Relaxed structures: Fm-3m CsF(100) on F-43m InAs(110)

3 cells of CsF(100) on 2 of InAs(110), with [011] along [1-10]; the film is strained by +2.3% and −3.5% in the plane and +0.4% along its normal. The learned potential PET-MAD placed the film on the substrate, for up to three pairs of terminations. DFT then relaxed up to 6 Å on each side of the interface, with the rest of the substrate held and the rest of the film rigid, and the same atoms of each slab alone.

The interface (22 As, 21 Cs, 21 F and 22 In atoms), relaxed in r2SCAN+rVV10:
86
Lattice="4.3047 0 0 0 12.1754 0 0 0 57.6" pbc="T T F"
As 2.158 1.722 7.168
As 2.158 7.81 7.168
In 0.003 0.433 7.9
In 0.003 6.521 7.9
In 2.162 3.034 9.479
In 2.162 9.122 9.479
As 0.009 4.554 9.602
As 0.009 10.642 9.602
As 2.156 1.553 11.695
As 2.156 7.641 11.695
In 0.003 0.021 11.754
In 0.003 6.109 11.754
In 2.152 3.044 13.871
As 0 4.566 13.871
In 2.152 9.132 13.871
As 0 10.653 13.871
In 0 0 16.023
As 2.152 1.522 16.023
In 0 6.088 16.023
As 2.152 7.61 16.023
In 2.152 3.044 18.176
As 0 4.566 18.176
In 2.152 9.132 18.176
As 0 10.653 18.176
In 0 0 20.328
As 2.152 1.522 20.328
In 0 6.088 20.328
As 2.152 7.61 20.328
In 2.152 3.044 22.481
As 0 4.566 22.481
In 2.152 9.132 22.481
As 0 10.653 22.481
In 4.301 0.068 24.562
As 2.149 7.556 24.6
As 2.149 1.597 24.678
In 4.301 6.032 24.683
As 4.298 10.569 26.602
In 2.146 9.051 26.755
In 2.144 3.1 26.89
As 4.297 4.634 26.957
In 4.292 0.311 28.303
In 4.297 6.478 28.924
As 2.14 1.555 29.077
As 2.144 7.965 29.1
F 4.301 5.629 30.925
Cs 2.159 3.61 32.009
Cs 2.174 11.733 32.284
Cs 2.165 7.728 32.485
F 0.008 1.68 32.561
F 0.011 9.619 32.685
F 2.186 3.825 35.278
Cs 0.036 1.699 35.356
F 2.188 11.84 35.402
Cs 0.034 5.72 35.474
F 2.187 7.686 35.456
Cs 0.036 9.841 35.473
F 0.04 1.674 38.405
Cs 2.192 3.703 38.405
F 0.04 5.732 38.405
Cs 2.192 7.762 38.405
F 0.04 9.791 38.405
Cs 2.192 11.82 38.405
Cs 0.04 1.674 41.394
F 2.192 3.703 41.394
Cs 0.04 5.732 41.394
F 2.192 7.762 41.394
Cs 0.04 9.791 41.394
F 2.192 11.82 41.394
F 0.04 1.674 44.382
Cs 2.192 3.703 44.382
F 0.04 5.732 44.382
Cs 2.192 7.762 44.382
F 0.04 9.791 44.382
Cs 2.192 11.82 44.382
Cs 0.046 1.683 47.378
F 2.191 3.713 47.446
Cs 0.046 5.741 47.378
F 2.191 7.771 47.446
Cs 0.046 9.8 47.378
F 2.191 11.83 47.446
F 0.034 1.676 50.287
F 0.034 5.734 50.287
F 0.034 9.793 50.287
Cs 2.189 3.706 50.402
Cs 2.189 7.764 50.402
Cs 2.189 11.823 50.402

The strained slab of Fm-3m CsF(100) alone (21 Cs and 21 F atoms), relaxed in r2SCAN+rVV10:
42
Lattice="4.3047 0 0 0 12.1754 0 0 0 32" pbc="T T F"
Cs 2.187 3.711 6.982
Cs 2.186 7.762 6.988
Cs 2.186 11.824 6.984
F 0.031 1.68 7.088
F 0.032 5.734 7.096
F 0.031 9.788 7.095
F 2.192 3.717 9.947
F 2.193 7.778 9.947
F 2.191 11.838 9.948
Cs 0.043 1.687 10.011
Cs 0.043 5.739 10.017
Cs 0.043 9.803 10.021
F 0.048 1.665 13.022
Cs 2.2 3.694 13.022
F 0.048 5.724 13.022
Cs 2.2 7.753 13.022
F 0.048 9.782 13.022
Cs 2.2 11.811 13.022
Cs 0.048 1.665 16.01
F 2.2 3.694 16.01
Cs 0.048 5.724 16.01
F 2.2 7.753 16.01
Cs 0.048 9.782 16.01
F 2.2 11.811 16.01
F 0.048 1.665 18.998
Cs 2.2 3.694 18.998
F 0.048 5.724 18.998
Cs 2.2 7.753 18.998
F 0.048 9.782 18.998
Cs 2.2 11.811 18.998
Cs 0.054 1.674 21.994
Cs 0.054 5.732 21.994
Cs 0.054 9.791 21.994
F 2.199 3.704 22.063
F 2.199 7.763 22.063
F 2.199 11.821 22.063
F 0.042 1.667 24.904
F 0.042 5.726 24.904
F 0.042 9.784 24.904
Cs 2.197 3.697 25.018
Cs 2.197 7.755 25.018
Cs 2.197 11.814 25.018
